Relaxed structures from a DFT study of interstitial O in amorphous In-Ga-Zn oxide (In:Ga:Zn = 2:1:3)

They can include metastable forms and reference structures, such as a clean host or a free molecule. Learned potentials proposed many of the starting structures, and made any amorphous part.

A periodic cell (Ga12In24O91Zn36, charge -2), relaxed in r2SCAN:
163
Lattice="12.6289 0 0 0 12.6289 0 0 0 12.6289" pbc="T T T"
O 8.318 2.712 0.092
O 6.128 9.217 0.125
Zn 4.252 5.567 0.442
O 10.404 4.853 0.495
O 5.808 4.339 0.598
Zn 11.801 11.867 0.55
O 0.226 7.001 0.719
O 7.702 6.998 0.705
O 4.369 11.55 0.732
O 0.701 3.683 0.832
O 8.672 10.362 0.843
O 0.69 0.52 0.886
Zn 11.769 8.74 1.085
In 6.431 11.148 1.05
Zn 9.038 1.384 1.207
Zn 9.027 5.884 1.555
O 1.851 10.163 1.738
Zn 4.558 0.802 1.796
Zn 1.517 2.203 1.769
In 1.469 5.63 1.811
In 11.524 3.691 1.906
In 5.983 8.057 1.967
O 4.719 6.419 2.098
Zn 1.845 12.056 2.062
O 6.192 2.12 2.153
O 10.953 11.698 2.303
O 8.252 0.072 2.37
Ga 6.291 3.982 2.373
Ga 9.204 11.114 2.456
O 2.88 1.197 2.749
O 10.129 2.32 2.66
O 7.976 4.618 2.811
O 6.745 9.922 2.765
O 5.574 12.193 2.935
O 9.79 6.823 3.02
O 11.79 8.864 2.989
O 2.598 4.262 3.069
O 12.444 5.136 3.117
Ga 2.459 8.983 3.053
O 0.175 2.384 3.217
O 2.143 7.148 3.22
O 4.268 9.125 3.173
In 11.552 0.735 3.401
Zn 11.681 6.887 3.366
O 0.66 12.099 3.644
O 6.802 7.536 3.845
Ga 5.029 10.68 3.828
In 6.886 0.865 3.862
Zn 3.829 2.691 3.942
O 5.169 4.164 3.856
Zn 9.108 3.382 3.975
In 3.879 5.922 3.956
O 9.126 10.279 4.077
Zn 12.574 10.343 4.15
Ga 7.58 9.177 4.344
In 8.331 6.214 4.412
In 1.025 3.921 4.528
Zn 10.466 8.707 4.606
O 1.604 9.396 4.686
O 3.533 11.513 4.666
In 2.108 0.437 4.764
O 7.72 2.5 5.032
O 5.112 1.6 5.086
O 9.731 4.706 5.287
O 11.974 6.977 5.312
O 6.106 10.021 5.317
O 11.001 0.44 5.356
O 2.329 2.404 5.398
O 8.819 8.072 5.453
O 7.888 12.503 5.545
Zn 6.027 3.604 5.573
O 2.124 5.516 5.594
In 1.361 7.518 5.662
O 11.426 10.02 5.733
Zn 9.885 11.402 5.728
O 7.125 5.204 5.819
O 12.19 3.373 5.943
O 4.622 6.468 5.886
Zn 11.431 5.258 6.066
Zn 5.096 8.458 6.136
In 2.715 10.612 6.372
O 1.334 12.169 6.528
Ga 8.017 1.478 6.588
Ga 11.382 1.808 6.558
O 3.29 8.678 6.696
Zn 8.639 4.56 6.901
Zn 6.387 6.457 7.01
In 6.808 11.248 6.966
In 4.617 1.208 7.082
O 4.879 3.482 7.237
O 8.884 10.517 7.194
O 9.712 1.723 7.281
Zn 1.569 2.481 7.253
In 3.51 5.207 7.269
O 6.655 8.37 7.436
Zn 8.726 8.466 7.363
Zn 11.868 9.155 7.443
O 4.607 11.542 7.366
O 6.645 0.772 7.73
O 0.815 7.931 7.674
O 12.549 1.639 8.042
O 7.807 3.247 7.996
O 11.589 5.437 8.005
O 8.669 6.25 7.954
O 1.893 4.162 8.234
O 2.938 1.382 8.256
In 0.601 12.129 8.539
O 10.421 8.277 8.608
Zn 2.643 8.544 8.589
O 5.739 5.797 8.711
O 2.25 10.634 8.654
Ga 10.296 6.445 8.802
O 11.868 10.559 8.829
In 0.777 6.056 8.904
O 2.868 6.601 8.938
Zn 9.005 2.174 9.044
Zn 9.169 10.929 9.038
In 6.071 3.705 9.138
O 7.031 10.89 9.082
Ga 4.012 11.04 9.089
Zn 6.371 9.032 9.278
Zn 3 2.813 9.558
Zn 12.445 3.02 9.642
Zn 7.54 6.322 9.573
O 4.466 9.313 9.653
O 9.109 0.272 9.77
In 6.78 0.106 9.987
Zn 4.256 5.909 10.102
O 4.682 12.329 10.191
O 10.508 2.647 10.309
O 4.297 3.955 10.291
O 12.317 0.177 10.405
O 6.685 2.109 10.358
O 7.546 8.021 10.388
O 9.969 5.804 10.502
O 0.15 7.56 10.5
In 11.444 9.321 10.519
O 0.104 4.817 10.568
Ga 10.646 0.792 10.71
O 1.458 2.42 10.722
O 7.407 4.754 10.745
O 9.54 10.273 10.803
In 9.259 4.025 11.446
Zn 1.099 0.768 11.617
O 4.983 6.75 11.646
Zn 4.655 8.714 11.592
O 2.265 11.813 11.578
Zn 1.51 4.064 11.721
In 11.541 6.253 11.812
Zn 1.612 7.316 11.859
O 2.723 8.826 11.909
Ga 3.98 12.493 11.866
Zn 8.899 11.68 11.996
Zn 6.68 5.894 12.136
In 8.433 8.666 12.139
O 7.095 12.45 12.118
O 10.53 8.137 12.267
In 6.258 2.385 12.392
O 12.509 10.18 12.364
O 10.31 0.377 12.486
O 2.437 5.599 12.494
Ga 1.788 10.259 12.481
O 4.326 1.546 12.568

A periodic cell (Ga12In24O91Zn36, charge -2), relaxed in HSE06:
163
Lattice="12.6289 0 0 0 12.6289 0 0 0 12.6289" pbc="T T T"
O 8.3 2.699 0.072
O 6.102 9.205 0.154
O 10.399 4.844 0.492
Zn 4.246 5.596 0.463
O 5.8 4.352 0.613
Zn 11.797 11.875 0.56
O 0.205 6.978 0.718
O 7.711 7.005 0.704
O 4.387 11.57 0.739
O 0.688 3.674 0.843
O 8.682 10.339 0.85
O 0.696 0.512 0.874
In 6.427 11.133 1.046
Zn 11.771 8.732 1.078
Zn 9.029 1.389 1.206
Zn 9.019 5.883 1.565
O 1.867 10.16 1.738
Zn 4.572 0.808 1.794
Zn 1.498 2.183 1.777
In 1.454 5.619 1.816
In 11.519 3.689 1.905
In 5.985 8.067 1.985
O 4.736 6.427 2.12
Zn 1.84 12.054 2.068
O 6.184 2.131 2.168
O 10.931 11.731 2.303
O 8.235 0.075 2.364
Ga 6.279 3.986 2.385
Ga 9.191 11.125 2.453
O 2.881 1.19 2.748
O 10.126 2.333 2.656
O 7.958 4.629 2.82
O 6.747 9.935 2.766
O 5.574 12.197 2.949
O 9.79 6.811 3.03
O 11.785 8.862 2.986
O 2.58 4.267 3.076
O 12.438 5.122 3.112
Ga 2.472 8.975 3.051
O 0.155 2.376 3.213
O 2.158 7.141 3.187
O 4.274 9.135 3.18
In 11.543 0.737 3.413
Zn 11.678 6.877 3.367
O 0.652 12.098 3.649
O 6.82 7.557 3.843
Ga 5.031 10.688 3.834
In 6.877 0.869 3.86
O 5.145 4.163 3.857
Zn 3.819 2.679 3.951
Zn 9.092 3.398 3.976
In 3.862 5.914 3.95
O 9.126 10.291 4.071
Zn 12.592 10.326 4.162
Ga 7.584 9.194 4.346
In 8.331 6.23 4.418
In 1.015 3.91 4.519
Zn 10.464 8.718 4.591
O 1.617 9.369 4.684
O 3.529 11.512 4.678
In 2.104 0.42 4.763
O 7.707 2.5 5.027
O 5.107 1.601 5.099
O 9.718 4.72 5.29
O 11.982 6.973 5.305
O 6.114 10.034 5.32
O 11.005 0.441 5.359
O 2.302 2.385 5.38
O 8.823 8.085 5.443
O 7.872 12.512 5.54
Zn 6.024 3.619 5.566
O 2.106 5.52 5.584
In 1.349 7.514 5.665
O 11.432 10.011 5.737
Zn 9.894 11.389 5.731
O 7.121 5.223 5.81
O 12.179 3.375 5.92
O 4.598 6.463 5.882
Zn 11.424 5.259 6.067
Zn 5.104 8.462 6.13
In 2.74 10.626 6.388
O 1.346 12.159 6.532
Ga 8.016 1.479 6.573
Ga 11.386 1.815 6.551
O 3.307 8.704 6.7
Zn 8.621 4.575 6.902
Zn 6.358 6.443 7.019
In 6.813 11.266 6.963
In 4.645 1.218 7.086
Zn 1.585 2.459 7.249
O 4.878 3.51 7.233
In 3.482 5.194 7.243
O 8.875 10.521 7.195
O 9.708 1.75 7.252
O 6.651 8.356 7.434
Zn 8.722 8.459 7.352
O 4.623 11.553 7.371
Zn 11.875 9.145 7.453
O 6.656 0.785 7.727
O 0.833 7.92 7.671
O 12.555 1.631 8.023
O 7.808 3.257 8.009
O 11.607 5.46 8.004
O 8.686 6.257 7.961
O 2.974 1.396 8.241
O 1.888 4.155 8.22
In 0.598 12.112 8.528
O 10.425 8.277 8.612
Zn 2.671 8.534 8.577
O 5.783 5.795 8.738
O 2.267 10.655 8.653
Ga 10.31 6.449 8.803
O 11.903 10.54 8.846
In 0.784 6.057 8.907
O 2.876 6.578 8.916
Zn 9.018 2.168 9.025
Zn 9.147 10.932 9.043
In 6.081 3.709 9.134
O 7.025 10.905 9.07
Ga 4.027 11.04 9.088
Zn 6.381 9.034 9.272
Zn 2.997 2.823 9.551
Zn 12.452 3.01 9.648
Zn 7.569 6.32 9.586
O 4.473 9.316 9.657
O 9.113 0.275 9.757
In 6.78 0.104 10.003
Zn 4.277 5.899 10.085
O 4.691 12.317 10.199
O 10.502 2.643 10.314
O 4.315 3.949 10.275
O 12.317 0.199 10.376
O 6.655 2.102 10.356
O 7.534 8.022 10.415
O 9.981 5.787 10.495
O 0.141 7.553 10.503
In 11.444 9.312 10.519
O 0.11 4.823 10.564
Ga 10.641 0.787 10.703
O 1.466 2.425 10.725
O 7.422 4.754 10.772
O 9.553 10.26 10.796
In 9.262 4.019 11.454
Zn 1.102 0.756 11.599
O 4.965 6.743 11.646
Zn 4.642 8.706 11.6
O 2.281 11.815 11.596
Zn 1.49 4.065 11.737
In 11.534 6.249 11.806
Zn 1.597 7.313 11.877
O 2.705 8.825 11.909
Ga 3.996 12.495 11.87
Zn 8.909 11.653 12.002
Zn 6.67 5.911 12.14
In 8.444 8.655 12.147
O 7.103 12.388 12.099
O 10.531 8.13 12.255
In 6.238 2.442 12.369
O 12.509 10.182 12.369
O 10.305 0.367 12.469
O 2.427 5.596 12.521
Ga 1.784 10.261 12.484
O 4.35 1.548 12.561
